Relaxed surfaces of Sr2TeSe (R-3m)

Miller indices refer to the conventional cell with roughly a = 4.6 Å, c = 22.3 Å. A slab's termination, or an adsorbate's site, needn't be the most stable one. Unless it was free, the lattice is the bulk crystal's, which may come from another functional.

A (10-14) slab (5 Se, 10 Sr and 5 Te atoms), relaxed in r2SCAN+rVV10:
20
Lattice="4.5578 0 0 0 9.136 0 0 0 28.4368" pbc="T T F"
Te 2.279 2.306 7.623
Sr 0 4.709 7.794
Se 2.279 6.9 7.82
Sr 0 9.068 7.896
Sr 2.279 6.97 10.934
Se 0 0.031 10.992
Sr 2.279 2.213 11.002
Te 0 4.583 11.015
Sr 0 0.116 14.142
Se 2.279 2.294 14.218
Te 2.279 6.862 14.218
Sr 0 4.472 14.295
Te 0 0.005 17.422
Sr 2.279 2.375 17.434
Se 0 4.557 17.445
Sr 2.279 6.755 17.503
Sr 0 4.656 20.541
Se 2.279 6.825 20.617
Sr 0 9.015 20.643
Te 2.279 2.283 20.814
